Relaxed structures: amorphous SiO2/HfO2 with an oxide layer of 75% Ce and 25% Zr

Each slab has the added oxide between SiO2 below and HfO2 above. Learned potentials melted, quenched and relaxed it. DFT then relaxed only its middle, for up to 12 steps.

A slab (Ce6Hf24O112Si24Zr2), relaxed in r2SCAN:
168
Lattice="10.5 0 0 0 10.5 0 0 0 30" pbc="T T F"
O 1.678 7.81 5.447
O 2.26 10.498 5.68
O 1.025 2.388 5.89
O 1.518 5.007 5.945
O 9.948 6.637 5.912
O 4.038 8.484 6.099
O 7.526 5.428 6.218
Si 1.042 6.544 6.229
Si 2.509 8.99 6.205
O 3.497 2.172 6.545
Si 2.102 1.363 6.555
O 5.747 3.474 6.62
O 9.637 4.157 6.638
O 5.216 6.1 6.58
O 5.687 0.768 6.705
Si 0.705 3.779 6.664
Si 9.001 5.64 6.767
Si 6.244 4.941 7.066
Si 4.938 7.596 7.108
Si 4.978 2.168 7.159
O 6.199 8.6 7.38
O 1.365 6.654 7.828
O 2.074 9.091 7.758
Si 6.011 10.142 7.846
O 1.629 1.094 8.103
O 0.963 3.523 8.267
O 8.922 6.267 8.258
O 7.383 0.137 8.514
O 4.189 7.248 8.476
O 9.574 1.588 8.563
O 6.573 4.87 8.673
O 4.911 2.234 8.802
Si 1.471 7.997 8.753
Si 0.591 2.062 8.907
O 4.709 10.22 8.872
O 10.448 8.305 9.18
Si 8.236 1.189 9.382
Si 6.062 3.413 9.455
Si 9.17 7.286 9.489
O 7.4 2.545 9.604
O 7.681 7.927 9.725
Si 3.781 6.751 9.942
O 2.345 7.567 10.059
O 3.408 5.191 10.163
Si 4.793 10.282 10.529
O 0.658 2.125 10.558
O 8.83 0.654 10.782
O 5.152 7.115 10.782
O 5.613 3.951 10.904
O 9.489 6.51 10.891
Si 6.564 7.947 10.923
O 6.097 9.477 11.037
O 3.429 9.623 11.04
O 0.767 10.133 11.048
O 5.079 1.218 11.264
Si 10.316 0.886 11.423
Ce 2.713 3.822 11.691
Si 2.08 9.753 11.943
O 7.838 4.929 12.24
O 7.385 7.461 12.232
Si 6.337 4.333 12.349
Si 8.603 6.374 12.264
O 1.827 5.505 12.39
O 1.645 8.429 12.741
O 2.415 0.609 12.766
Si 5.352 1.784 12.781
O 6.608 2.809 12.934
O 10.099 1.136 12.971
O 4.066 2.758 13.074
O 5.296 5.33 13.063
O 1.611 3.101 13.549
O 9.573 6.509 13.539
Zr 1.153 6.765 13.688
O 5.284 0.712 13.977
O 8.227 9.81 14.557
Ce 3.03 1.247 14.663
Zr 4.81 6.478 14.738
O 2.874 6.918 14.749
O 5.566 8.251 14.7
Hf 9.351 0.917 14.83
Si 0.862 3.52 14.896
O 2.339 9.814 14.947
O 9.771 3.061 14.979
O 0.72 5.113 15.19
O 5.633 4.897 15.644
Ce 6.471 9.91 15.652
O 0.278 0.612 16.087
O 1.68 2.743 16.079
O 7.837 1.22 16.201
Ce 9.129 4.926 16.221
O 7.903 6.488 16.488
Ce 2.78 8.664 16.528
O 4.273 0.132 16.62
O 4.414 7.076 16.886
O 0.999 7.514 16.92
Si 5.833 4.055 16.951
O 4.826 2.832 17.095
O 7.394 3.615 17.08
Hf 0.773 1.693 17.733
O 6.936 9.092 17.841
O 9.781 3.157 17.91
Hf 7.99 1.835 18.113
O 2.188 0.042 18.213
Hf 4.148 1.345 18.308
O 5.741 5.04 18.335
O 9.636 5.759 18.424
O 9.584 0.621 18.492
O 2.478 2.497 18.538
O 6.181 0.982 18.604
O 2.479 5.327 18.59
Ce 7.53 7.048 18.574
Hf 4.216 6.519 18.78
Hf 0.95 6.749 18.751
O 2.792 7.918 19.006
O 5.541 7.779 19.574
O 0.461 8.458 19.713
O 7.795 3.09 19.789
Hf 6.279 9.722 19.764
Hf 9.595 4.26 19.949
O 4.454 2.853 20.003
Hf 2.524 3.892 20.03
O 8.092 8.446 20.036
Hf 2.288 9.624 19.989
Hf 9.547 9.872 20.082
O 4.23 10.455 20.095
O 0.668 3.108 20.181
Hf 6.043 4.045 20.183
O 7.798 0.405 20.528
O 4.314 5.404 20.542
O 7.698 5.547 20.451
O 0.711 5.637 20.526
O 0.808 0.357 20.575
O 2.533 9.648 22.144
O 6.03 9.65 22.145
O 9.533 9.653 22.143
O 2.531 4.397 22.155
O 6.033 4.398 22.157
O 9.533 4.399 22.159
O 2.532 1.674 22.339
O 6.032 1.674 22.342
O 9.532 1.679 22.34
O 2.533 6.921 22.35
O 6.033 6.922 22.348
O 9.533 6.924 22.338
Hf 0.781 0.559 22.626
Hf 4.281 0.558 22.625
Hf 7.782 0.561 22.625
Hf 0.781 5.807 22.639
Hf 4.282 5.808 22.64
Hf 7.783 5.807 22.64
Hf 2.532 3.14 23.735
Hf 6.032 3.14 23.737
Hf 9.533 3.14 23.738
Hf 2.533 8.396 23.731
Hf 6.033 8.397 23.731
Hf 9.533 8.395 23.726
O 0.783 4.433 24.111
O 4.281 4.433 24.11
O 7.781 4.433 24.113
O 0.781 9.686 24.097
O 4.28 9.687 24.098
O 7.779 9.686 24.094
O 0.782 1.991 24.157
O 4.28 1.991 24.155
O 7.782 1.991 24.159
O 0.778 7.246 24.161
O 4.283 7.246 24.163
O 7.786 7.247 24.16

A slab (Ce6Hf24O112Si24Zr2), relaxed in r2SCAN:
168
Lattice="10.5 0 0 0 10.5 0 0 0 29" pbc="T T F"
O 0.426 2.668 5
O 3.056 2.138 5.122
O 5.72 2.302 5.065
O 8.345 2.953 5.153
O 6.562 4.777 5.631
Si 6.883 3.196 5.761
Si 4.426 1.811 5.913
Si 9.728 3.36 5.861
Si 1.737 2.535 5.956
O 10.031 4.957 5.986
O 4.343 6.039 5.955
O 3.531 8.483 6.034
O 1.696 6.511 6.134
O 4.562 0.267 6.29
Si 3.181 6.99 6.535
O 1.871 3.975 6.725
Si 5.746 5.693 6.68
Si 0.891 5.282 6.826
O 1.403 1.349 7.032
O 6.633 6.939 7.168
Si 4.098 9.515 7.156
O 4.299 2.592 7.336
O 6.863 2.815 7.355
O 9.836 2.84 7.415
O 9.449 0.381 7.89
Si 0.095 1.511 7.988
O 5.412 4.876 8.041
O 5.341 8.984 8.045
Si 5.512 3.273 8.155
O 3.284 7.019 8.17
O 7.892 8.933 8.217
O 2.936 9.624 8.308
O 0.522 5.616 8.364
Si 6.588 8.017 8.372
Si 8.21 10.378 8.801
O 6.808 0.682 9.116
Si 2.729 8.223 9.148
O 1.141 7.965 9.394
O 0.699 1.364 9.5
O 5.534 2.872 9.694
Si 0.343 6.566 9.654
O 9.245 6.732 9.795
O 6.713 7.469 9.877
O 8.785 10.247 10.274
Si 6.276 1.608 10.365
O 3.565 8.15 10.529
Si 8.015 7.059 10.775
Si 0.846 0.935 11.073
O 7.605 2.138 11.114
O 0.91 5.973 11.052
O 5.15 0.975 11.371
O 2.42 0.858 11.477
O 7.46 5.802 11.627
O 0.33 9.949 11.617
O 10.271 2.014 11.735
Si 9.223 9.678 11.688
O 8.583 8.207 11.818
Si 3.922 7.833 12.075
Si 3.799 1.335 12.238
Si 8.732 1.875 12.24
O 3.495 2.942 12.345
O 5.435 7.293 12.327
Si 1.43 6.052 12.583
O 2.968 6.625 12.638
O 8.61 0.281 12.75
Si 6.449 6.147 12.875
O 3.694 9.112 12.998
O 1.586 4.561 13.157
O 8.294 2.684 13.544
Si 2.472 3.297 13.553
O 5.667 4.968 13.633
O 0.497 6.808 13.641
O 4.052 0.972 13.834
O 1.382 2.164 13.97
O 7.547 6.543 14.032
O 7.467 9.516 14.788
O 3.329 3.521 14.937
Zr 3.794 9.499 14.973
Ce 7.588 4.365 15.122
Ce 7.783 0.951 15.184
Ce 4.099 6.131 15.349
O 5.127 7.957 15.3
O 2.461 8.031 15.417
O 6.199 2.668 15.555
Hf 4.34 1.945 15.748
Zr 0.654 7.034 15.652
O 5.411 0.18 15.913
Ce 0.56 2.264 15.921
O 9.122 2.983 15.892
Ce 7.719 7.742 15.871
O 9.723 8.315 15.926
O 2.645 0.506 16.101
O 9.701 0.509 16.115
O 9.281 5.704 16.119
O 2.175 5.526 16.165
O 6.056 5.529 16.259
O 7.744 1.332 17.824
O 4.141 1.578 17.809
O 0.653 4.035 17.947
O 4.123 6.61 17.857
O 0.64 6.654 17.893
O 7.798 9.242 17.9
O 0.729 1.409 17.966
O 4.14 4.144 17.992
O 7.646 4.132 18.024
O 7.641 6.645 18.011
O 4.033 9.337 17.996
O 0.733 9.411 18.072
Hf 2.419 0.139 18.243
Ce 5.91 0.104 18.153
Hf 9.479 0.115 18.204
Hf 2.386 5.399 18.246
Hf 9.392 5.398 18.221
Hf 5.891 5.405 18.33
Hf 7.7 2.725 19.482
Hf 4.168 2.799 19.527
Hf 0.662 8.008 19.525
Hf 4.111 7.971 19.511
Hf 0.678 2.76 19.562
Hf 7.691 7.984 19.562
O 2.469 1.59 19.719
O 9.434 1.576 19.679
O 5.924 1.666 19.707
O 2.389 6.837 19.72
O 9.434 6.829 19.728
O 5.867 6.866 19.748
O 9.438 4.108 19.945
O 9.398 9.368 19.947
O 2.386 4.129 19.956
O 5.9 4.142 19.981
O 5.94 9.332 19.966
O 2.43 9.368 19.988
O 4.167 2.978 21.649
O 0.664 8.229 21.642
O 4.165 8.23 21.643
O 7.67 8.225 21.645
O 0.664 2.978 21.653
O 7.674 2.976 21.653
O 0.664 0.256 21.836
O 4.168 0.256 21.839
O 7.667 0.253 21.834
O 0.662 5.503 21.845
O 4.164 5.503 21.846
O 7.667 5.502 21.845
Hf 2.412 4.389 22.135
Hf 5.915 4.391 22.137
Hf 9.414 4.385 22.139
Hf 2.414 9.642 22.123
Hf 5.916 9.639 22.126
Hf 9.415 9.636 22.122
Hf 0.664 1.721 23.232
Hf 4.167 1.725 23.231
Hf 7.668 1.718 23.232
Hf 0.663 6.977 23.228
Hf 4.162 6.978 23.229
Hf 7.665 6.975 23.231
O 2.417 3.016 23.606
O 5.914 3.017 23.606
O 9.416 3.013 23.614
O 2.412 8.269 23.595
O 5.911 8.271 23.601
O 9.415 8.268 23.601
O 2.415 0.575 23.651
O 5.92 0.574 23.655
O 9.414 0.57 23.652
O 2.412 5.828 23.659
O 5.915 5.83 23.658
O 9.412 5.826 23.662

A slab (Ce6Hf24O112Si24Zr2), relaxed in r2SCAN:
168
Lattice="10.5 0 0 0 10.5 0 0 0 30" pbc="T T F"
O 8.34 2.939 5.396
O 9.342 5.638 5.636
O 2.795 9.296 5.826
O 4.373 0.968 5.984
O 0.444 3.66 5.994
O 0.24 7.899 5.96
Si 9.357 4.074 6.082
O 2.63 5.498 6.101
O 7.881 7.636 6.357
O 5.598 9.187 6.406
O 5.832 3.13 6.524
Si 9.432 7.019 6.503
Si 4.148 9.952 6.532
O 2.979 3.093 6.601
Si 1.805 4.212 6.726
O 5.072 6.774 6.694
Si 1.552 8.604 6.699
Si 4.413 2.364 6.832
Si 7.42 2.819 6.804
Si 6.339 7.835 6.971
Si 3.541 6.37 7.149
O 8.438 3.956 7.48
O 2.469 7.542 7.564
O 0.802 9.751 7.563
O 7.462 1.465 7.738
O 9.897 6.681 8.043
O 3.784 10.035 8.124
O 1.189 4.68 8.183
O 4.423 2.023 8.421
O 3.766 5.393 8.424
O 6.7 7.83 8.548
Si 0.62 0.262 8.802
O 9.77 1.144 8.788
O 1.883 1.278 8.802
Si 3.447 0.871 8.986
Si 0.252 5.694 9.044
Si 8.202 1.289 9.192
O 6.019 4.288 9.325
O 7.74 10.249 9.549
Si 4.604 5.003 9.789
Si 6.851 8.938 9.769
O 0.998 6.839 9.935
O 9.712 4.88 9.985
O 0.619 9.666 10.057
O 5.393 9.341 10.177
Ce 7.436 5.468 10.331
O 8.154 2.356 10.351
O 2.925 8.482 10.456
O 3.606 0.554 10.559
Si 1.331 8.276 10.629
O 3.623 4.124 10.727
O 5.342 6.176 10.668
O 7.528 8 10.909
Si 4.033 9.543 11.001
Ce 9.798 3.161 11.656
O 1.297 3.777 11.912
O 8.046 4.406 12.121
Si 2.844 4.256 12.176
O 0.961 8.125 12.189
O 4.283 9.264 12.535
Si 7.723 8.076 12.558
O 2.983 5.778 12.717
O 8.71 6.817 12.719
O 8.082 9.564 12.995
O 3.496 3.221 13.277
O 9.316 2.023 13.372
O 6.455 7.4 13.359
Ce 4.16 7.386 13.565
O 5.646 4.581 13.739
Si 0.887 8.365 13.781
O 0.134 9.759 14.007
Ce 7.547 5.482 14.062
Zr 9.053 0.314 14.237
Si 4.673 3.404 14.382
O 2.355 8.485 14.432
O 0.122 7.128 14.495
O 5.471 1.984 14.601
O 4.859 9.062 15.212
O 7.283 0.207 15.521
O 3.728 6.704 15.708
Si 6.262 1.467 15.935
O 4.226 3.901 15.855
O 9.32 5.271 15.934
Si 9.884 6.841 15.9
O 8.504 7.767 15.937
O 6.69 5.405 16.097
O 7.271 2.713 16.344
O 9.622 0.145 16.394
Ce 3.459 9.01 16.483
O 2.168 0.27 16.797
Zr 4.796 5.588 16.848
Hf 8.171 9.435 16.959
O 5.32 0.842 17.095
O 0.327 7.274 17.095
Hf 8.05 4.306 17.276
O 5.223 7.371 17.904
Ce 0.669 0.41 18.077
O 9.097 2.967 18.574
O 6.747 5.111 18.63
O 1.752 8.897 18.631
O 7.026 9.786 18.555
O 3.992 5.155 18.741
O 9.446 9.112 18.662
O 1.3 2.453 18.794
O 9.264 5.668 18.819
O 1.346 5.674 18.933
O 6.647 2.328 18.991
O 4.104 2.263 19.09
Hf 0.271 7.437 19.099
Hf 5.458 0.66 19.168
O 4.485 9.273 19.209
Hf 0.219 4.05 19.33
Si 5.289 7.818 19.432
Hf 5.378 3.832 19.522
O 6.771 7.623 20.133
O 1.625 0.396 20.302
Hf 8.164 9.437 20.324
Hf 2.634 2.162 20.436
Hf 8.086 2.273 20.413
Hf 2.767 5.665 20.394
Hf 7.953 5.764 20.373
Hf 2.745 9.263 20.42
O 6.843 0.511 20.71
O 9.355 0.587 20.731
O 4.267 7.295 20.651
O 1.672 7.48 20.694
O 1.609 3.974 20.813
O 9.315 7.506 20.779
O 4.081 0.526 20.916
O 6.874 4.048 20.901
O 9.4 4.027 20.901
O 4.091 4.042 21.008
O 2.978 2.262 22.537
O 8.23 2.261 22.527
O 2.98 5.761 22.538
O 8.231 5.761 22.527
O 2.978 9.263 22.538
O 8.229 9.262 22.528
O 0.257 2.258 22.728
O 5.504 2.257 22.733
O 0.258 5.759 22.726
O 5.505 5.756 22.731
O 0.256 9.257 22.729
O 5.504 9.257 22.733
Hf 4.391 0.508 23.025
Hf 9.643 0.508 23.013
Hf 4.391 4.007 23.024
Hf 9.643 4.008 23.012
Hf 4.393 7.507 23.023
Hf 9.644 7.507 23.012
Hf 1.726 2.257 24.12
Hf 6.98 2.256 24.114
Hf 1.726 5.757 24.12
Hf 6.98 5.756 24.113
Hf 1.726 9.256 24.12
Hf 6.98 9.256 24.115
O 0.58 0.507 24.54
O 3.021 0.51 24.497
O 5.834 0.506 24.546
O 8.273 0.51 24.485
O 0.579 4.008 24.542
O 3.021 4.007 24.496
O 5.833 4.007 24.545
O 8.273 4.009 24.483
O 0.579 7.506 24.542
O 3.021 7.509 24.494
O 5.833 7.506 24.545
O 8.272 7.509 24.482

A slab (Ce6Hf24O112Si24Zr2), relaxed in r2SCAN:
168
Lattice="10.5 0 0 0 10.5 0 0 0 29" pbc="T T F"
O 6.88 1.986 5.113
O 9.453 3.037 5.102
O 0.9 5.006 5.206
O 8.8 5.603 5.327
O 7.811 8.13 5.348
O 8.746 0.333 5.486
O 3.539 5.602 5.504
O 6.226 5.941 5.606
Si 8.409 1.913 5.688
Si 9.922 4.499 5.722
O 1.839 7.519 5.716
O 4.389 0.881 5.765
O 4.967 3.49 5.811
Si 7.684 6.596 5.949
Si 5.539 1.998 6.035
Si 2.026 5.938 5.97
O 10.185 8.838 6.035
O 2.057 10.131 6.017
Si 4.941 5.082 6.122
Si 8.664 9.329 6.096
Si 1.22 8.806 6.459
Si 3.386 0.126 6.806
O 8.416 2.32 7.26
O 10.035 4.465 7.351
O 3.985 9.291 7.492
O 5.978 1.661 7.581
O 1.813 5.718 7.57
O 7.998 6.759 7.563
O 8.048 9.364 7.616
O 4.933 5.23 7.726
O 3.024 1.074 8.05
O 1.68 3.224 8.148
O 1.264 8.725 8.081
Si 0.859 4.606 8.265
O 5.887 7.891 8.275
Si 7.259 2.281 8.375
Si 7.469 8.053 8.415
Si 4.512 8.521 8.793
Si 2.778 2.354 8.981
O 6.746 3.702 8.959
Si 5.249 4.337 9.025
O 4.144 3.177 9.17
O 10.303 0.229 9.376
O 3.575 7.371 9.441
Si 0.804 9.428 9.472
O 7.857 1.369 9.569
O 0.344 4.949 9.737
O 4.946 9.598 9.948
O 7.818 7.998 9.962
O 10.446 8.263 10.247
O 5.128 5.337 10.272
Si 9.175 0.903 10.401
O 2.369 1.868 10.492
O 1.993 9.813 10.503
Si 3.941 6.369 10.667
Si 9.007 8.518 10.903
O 2.656 5.632 11.247
O 8.632 10.055 11.238
O 9.735 1.962 11.444
Si 2.38 0.564 11.48
Ce 0.613 5.321 11.801
Ce 5.893 10.225 11.78
O 4.642 7.234 11.868
O 6.528 1.349 12.177
O 8.914 7.591 12.18
O 3.727 0.249 12.358
O 1.458 0.758 12.828
Si 5.216 6.591 13.239
O 0.706 6.676 13.348
O 5.563 5.031 13.404
O 8.335 5.438 13.421
Si 8.114 7.022 13.442
O 6.563 7.552 13.445
O 0.381 4.121 13.584
Ce 10.152 1.952 13.694
O 3.311 2.743 13.965
O 9.28 0.065 14.243
Zr 2.987 0.799 14.421
O 4.21 6.954 14.451
O 8.585 2.84 14.71
O 5.212 0.118 14.821
Zr 7.257 4.271 14.774
O 8.796 7.532 14.781
O 5.856 2.748 15.091
Ce 3.953 4.294 15.129
Ce 0.06 5.928 15.145
O 1.419 1.49 15.598
O 0.543 8.285 15.589
Hf 9.27 9.309 15.65
O 2.949 9.42 15.657
Si 5.48 1.378 15.841
O 2.002 5.33 15.869
Ce 4.857 8.42 15.927
O 5.774 5.213 16.074
O 3.915 1.603 16.328
O 8.348 5.157 16.276
O 7.32 9.114 16.297
O 6.523 1.127 17.086
Hf 1.66 8.767 17.146
O 10.262 10.009 17.324
Hf 2.185 1.998 17.442
O 3.394 3.833 17.478
O 3.231 7.281 17.486
O 0.583 6.912 17.709
O 4.874 9.731 17.711
O 0.838 3.624 17.784
Hf 6.967 5.368 17.793
O 6.043 7.248 17.838
O 6.148 3.457 17.989
Hf 2.032 5.401 17.96
O 2.209 0.046 18.108
Hf 6.929 9.351 18.224
Si 7.031 1.981 18.442
O 8.442 2.789 18.409
O 7.933 0.489 18.94
O 8.56 8.448 18.932
O 8.705 5.428 18.98
Hf 9.959 3.648 19.249
Hf 9.894 10.449 19.242
O 3.35 1.95 19.267
Hf 4.545 3.621 19.263
Hf 9.894 7.04 19.338
Hf 4.493 7.181 19.299
O 3.397 5.411 19.444
Hf 3.914 10.387 19.394
O 0.31 1.742 19.661
O 5.955 1.831 19.727
O 5.884 5.366 19.71
O 3.174 8.643 19.741
O 0.694 5.325 19.765
O 0.493 8.816 19.767
O 5.778 8.88 19.861
O 4.661 0.061 21.419
O 9.91 0.058 21.416
O 4.66 3.558 21.42
O 9.909 3.554 21.412
O 4.66 7.059 21.419
O 9.908 7.057 21.412
O 1.94 0.057 21.61
O 7.19 0.063 21.614
O 1.94 3.56 21.607
O 7.189 3.561 21.613
O 1.939 7.058 21.612
O 7.189 7.062 21.619
Hf 0.825 1.808 21.893
Hf 6.074 1.811 21.903
Hf 0.827 5.307 21.894
Hf 6.077 5.311 21.904
Hf 0.827 8.808 21.895
Hf 6.078 8.812 21.902
Hf 3.413 0.058 23.003
Hf 8.664 0.06 23.002
Hf 3.411 3.558 23.003
Hf 8.665 3.558 23
Hf 3.413 7.057 23.004
Hf 8.667 7.058 23.003
O 2.268 1.811 23.419
O 4.71 1.808 23.379
O 7.519 1.812 23.427
O 9.962 1.809 23.372
O 2.268 5.308 23.424
O 4.711 5.31 23.378
O 7.521 5.309 23.43
O 9.963 5.306 23.369
O 2.268 8.809 23.425
O 4.711 8.808 23.375
O 7.521 8.815 23.429
O 9.963 8.803 23.371

A slab (Ce6Hf24O112Si24Zr2), relaxed in r2SCAN:
168
Lattice="10.5 0 0 0 10.5 0 0 0 30" pbc="T T F"
O 8.882 0.385 5.365
O 0.942 1.291 5.458
O 3.593 0.827 5.592
O 0.524 9.231 5.587
O 6.196 0.616 5.677
O 0.556 6.672 5.819
Si 10.387 0.167 5.945
O 2.601 3.229 6.1
Si 7.65 1.052 6.21
Si 2.325 1.642 6.201
O 7.774 2.646 6.158
O 9.667 4.363 6.316
O 2.803 8.039 6.324
Si 1.197 8.036 6.44
O 5.389 7.23 6.507
Si 4.857 0.524 6.575
O 7.023 5.058 6.581
Si 8.195 3.984 6.937
O 4.294 5.002 6.912
Si 0.125 5.529 6.885
Si 5.708 5.776 7.168
Si 4.173 8.086 7.184
Si 2.924 4.26 7.315
O 4.696 9.592 7.277
O 1.544 5.079 7.545
O 10.269 0.291 7.555
O 7.701 0.554 7.762
O 2.305 1.253 7.804
O 4.858 1.587 7.833
O 9.619 6.216 7.979
O 0.794 8.129 8.037
O 8.339 3.732 8.533
O 8.791 8.791 8.459
Si 8.999 10.402 8.465
Si 3.509 1.893 8.711
O 3.242 3.494 8.72
O 3.883 7.493 8.678
Si 9.894 7.629 8.716
O 5.988 5.991 8.756
O 9.412 0.775 9.709
Si 4.877 6.775 9.768
Si 8.054 3.844 10.14
O 3.449 1.288 10.188
O 10.141 7.157 10.228
O 6.697 3.114 10.564
O 8.187 5.406 10.692
O 4.091 5.656 10.673
O 5.417 7.949 10.767
Si 9.695 1.361 11.149
O 9.129 2.936 11.105
Si 9.204 6.521 11.364
O 0.678 1.622 11.679
O 8.89 0.152 11.942
O 2.139 4.022 11.892
Si 3.646 4.673 11.888
O 5.367 0.023 11.966
O 4.519 3.304 12.005
O 0.576 8.91 11.973
O 8.613 7.895 12.088
O 3.335 8.846 12.128
Si 5.023 8.897 12.093
Ce 2.892 1.539 12.194
Ce 6.368 2.034 12.428
Si 9.531 9.216 12.497
O 9.84 5.684 12.598
Si 1.922 8.954 12.94
Ce 0.301 3.745 13.197
O 3.778 5.523 13.276
O 5.788 8.273 13.359
O 1.881 10.48 13.532
O 7.347 3.505 13.7
O 9.465 2.02 13.942
O 4.363 1.705 14.011
O 9.665 9.557 14.042
O 1.593 2.353 14.205
Ce 7.792 5.638 14.207
O 1.77 8.03 14.236
O 6.758 1.154 14.719
O 6.023 6.162 14.679
Zr 0.19 0.636 14.774
Si 3.396 5.59 14.834
O 1.864 4.997 15.025
O 4.577 9.773 14.959
Si 5.206 0.738 15.075
O 9.801 4.271 15.22
O 8.309 7.515 15.258
Zr 5.667 8.09 15.463
Hf 8.133 2.604 15.582
O 3.729 7.009 15.553
O 4.164 4.553 15.89
Ce 2.997 2.515 15.99
O 1.695 0.638 16.284
O 7.522 4.463 16.268
O 0.199 6.935 16.346
Si 9.438 7.972 16.329
Ce 2.203 8.562 16.344
O 9.689 1.504 16.447
O 10.288 9.378 16.425
O 4.75 1.407 16.478
O 6.8 9.381 16.597
Hf 0.517 4.978 16.668
O 5.779 6.696 17.306
O 7.279 1.882 17.433
O 4.012 8.937 17.352
O 1.53 3.39 17.45
O 8.623 7.556 17.721
Hf 4.28 5.367 17.794
O 2.284 6.13 17.819
Hf 7.457 5.731 17.913
Hf 0.294 0.523 17.953
O 3.948 3.179 18.11
O 9.44 4.689 18.14
Hf 7.273 10.408 18.122
O 1.775 9.743 18.437
O 5.997 4.578 18.641
O 9.274 10.059 18.711
Hf 5.842 2.539 18.779
O 5.506 0.53 18.872
Hf 3.691 9.793 19.119
O 0.353 2.055 19.354
Hf 2.315 3.048 19.489
Hf 8.952 8.14 19.67
O 3.153 1.201 19.806
Hf 9.592 3.612 19.817
O 3.461 4.856 19.774
Hf 1.887 6.429 19.842
O 0.318 7.552 19.792
O 7.624 2.819 19.917
O 7.755 6.406 19.895
O 3.408 7.917 19.856
O 7.287 9.381 19.938
O 0.9 4.563 20.079
O 5.205 2.814 20.895
O 5.06 9.821 21.068
O 5.208 6.329 21.197
O 8.734 4.454 21.528
O 8.543 1.039 21.663
Hf 4.128 1.054 21.728
O 2.762 2.912 21.655
Hf 4.251 4.615 21.725
O 2.731 6.315 21.743
O 8.591 8.066 21.658
Hf 4.226 8.068 21.78
O 2.779 9.838 21.758
Hf 7.106 2.821 21.97
Hf 7.106 6.324 21.969
Hf 7.106 9.822 21.973
O 6.216 1.071 22.595
O 0.191 2.812 22.626
O 6.217 4.572 22.587
O 0.19 6.317 22.629
O 6.215 8.072 22.596
O 0.19 9.816 22.637
Hf 9.628 1.069 23.342
Hf 9.63 4.57 23.329
Hf 9.628 8.07 23.338
O 3.268 1.068 23.515
O 3.27 4.571 23.514
O 3.272 8.07 23.526
Hf 1.942 2.817 23.562
Hf 1.943 6.318 23.564
Hf 1.943 9.815 23.568
O 8.414 2.819 23.689
O 8.412 6.314 23.685
O 8.411 9.816 23.695
O 0.902 1.07 24.411
O 0.903 4.565 24.402
O 0.901 8.064 24.409
